Relaxed structures: Pm-3m SrMnO3(100) on Fm-3m LaN(100)

1 cell of SrMnO3(100) on 2 of LaN(100), with [01-1] along [001]; the film is strained by −1.3% and −1.3% in the plane and +1.1% along its normal. The learned potential PET-MAD placed the film on the substrate, for up to three pairs of terminations. DFT then relaxed up to 6 Å on each side of the interface, with the rest of the substrate held and the rest of the film rigid, and the same atoms of each slab alone.

The interface (18 La, 12 Mn, 18 N, 36 O and 12 Sr atoms), relaxed in r2SCAN+rVV10:
96
Lattice="3.7406 3.7406 0 -3.7406 3.7406 0 0 0 57.6" pbc="T T F"
La 0.002 0.002 6.891
La 0.002 3.743 6.891
N -1.877 5.598 6.984
N 1.864 5.598 6.984
N -0.004 3.743 9.336
N 3.737 3.743 9.336
La -1.867 1.871 9.417
La -1.867 5.611 9.417
La 0 0 12.012
N -1.87 1.87 12.012
N 1.87 1.87 12.012
La 0 3.741 12.012
N 0 0 14.657
La -1.87 1.87 14.657
La 1.87 1.87 14.657
N 0 3.741 14.657
La 0 0 17.302
N -1.87 1.87 17.302
N 1.87 1.87 17.302
La 0 3.741 17.302
N 0 0 19.947
La -1.87 1.87 19.947
La 1.87 1.87 19.947
N 0 3.741 19.947
La 0 0 22.592
N -1.87 1.87 22.592
N 1.87 1.87 22.592
La 0 3.741 22.592
La 1.869 1.869 25.19
N -3.736 3.736 25.185
N 0.002 3.735 25.185
La 1.87 5.61 25.19
N -1.87 5.607 27.637
N 1.87 5.606 27.637
La 0 3.737 27.838
La 0 7.477 27.838
O 0 1.867 29.608
O -1.871 3.736 29.608
O 1.871 3.736 29.608
Mn -1.87 5.607 29.588
O 0 5.606 29.609
Mn 1.871 5.606 29.588
Sr 0 3.736 31.642
O -1.87 5.606 31.588
O 1.871 5.607 31.588
Sr 0 7.477 31.642
O 0.001 1.863 33.481
O -1.868 3.736 33.481
O 1.869 3.736 33.48
Mn -1.87 5.606 33.485
O 0.001 5.608 33.481
Mn 1.871 5.606 33.485
Sr 0 3.736 35.404
O -1.87 5.606 35.404
O 1.871 5.606 35.404
Sr 0 7.477 35.404
O 0 1.866 37.319
O -1.87 3.736 37.319
O 1.871 3.736 37.319
Mn -1.87 5.606 37.319
O 0 5.606 37.319
Mn 1.871 5.606 37.319
Sr 0 3.736 39.234
O -1.87 5.606 39.234
O 1.871 5.606 39.234
Sr 0 7.477 39.234
O 0 1.866 41.149
O -1.87 3.736 41.149
O 1.871 3.736 41.149
Mn -1.87 5.606 41.149
O 0 5.606 41.149
Mn 1.871 5.606 41.149
Sr 0 3.736 43.064
O -1.87 5.606 43.064
O 1.871 5.606 43.064
Sr 0 7.477 43.064
O 0 1.866 44.979
O -1.87 3.736 44.979
O 1.871 3.736 44.979
Mn -1.87 5.606 44.979
O 0 5.606 44.979
Mn 1.871 5.606 44.979
Sr -0.001 3.735 46.885
O -1.869 5.607 46.898
O 1.87 5.607 46.898
Sr -0.002 7.477 46.883
O 0.001 1.863 48.812
O -1.87 3.737 48.812
O 1.872 3.737 48.812
Mn -1.871 5.607 48.845
O 0.001 5.606 48.811
Mn 1.87 5.607 48.845
Sr 0.003 3.738 50.614
Sr 0.002 7.478 50.615
O -1.87 5.605 50.733
O 1.87 5.604 50.734

The strained slab of Pm-3m SrMnO3(100) alone (12 Mn, 36 O and 12 Sr atoms), relaxed in r2SCAN+rVV10:
60
Lattice="3.7406 3.7406 0 -3.7406 3.7406 0 0 0 34.56" pbc="T T F"
O -0.001 1.908 6.782
O -1.913 3.738 6.782
O 1.914 3.734 6.781
O 0.002 5.563 6.781
Mn -1.871 5.606 6.896
Mn 1.869 5.606 6.896
Sr 0 3.735 8.606
Sr 0 7.476 8.607
O -1.869 5.606 8.695
O 1.87 5.606 8.695
O 0 1.832 10.606
O -1.837 3.735 10.606
O 1.837 3.736 10.606
Mn -1.871 5.606 10.629
O 0 5.639 10.607
Mn 1.87 5.606 10.629
Sr 0 3.736 12.506
O -1.87 5.606 12.506
O 1.87 5.606 12.506
Sr 0 7.476 12.506
O 0 1.865 14.421
O -1.87 3.736 14.421
O 1.87 3.736 14.421
Mn -1.87 5.606 14.421
O 0 5.606 14.421
Mn 1.87 5.606 14.421
Sr 0 3.736 16.336
O -1.87 5.606 16.336
O 1.87 5.606 16.336
Sr 0 7.476 16.336
O 0 1.865 18.252
O -1.87 3.736 18.252
O 1.87 3.736 18.252
Mn -1.87 5.606 18.252
O 0 5.606 18.252
Mn 1.87 5.606 18.252
Sr 0 3.736 20.167
O -1.87 5.606 20.167
O 1.87 5.606 20.167
Sr 0 7.476 20.167
O 0 1.865 22.082
O -1.87 3.736 22.082
O 1.87 3.736 22.082
Mn -1.87 5.606 22.082
O 0 5.606 22.082
Mn 1.87 5.606 22.082
Sr -0.002 3.735 23.987
O -1.87 5.606 24.001
O 1.87 5.607 24.001
Sr -0.002 7.477 23.985
O 0 1.863 25.915
O -1.87 3.736 25.915
O 1.872 3.736 25.914
Mn -1.871 5.607 25.948
O 0 5.606 25.913
Mn 1.87 5.607 25.948
Sr 0.003 3.738 27.717
Sr 0.001 7.478 27.717
O -1.87 5.604 27.836
O 1.87 5.604 27.836
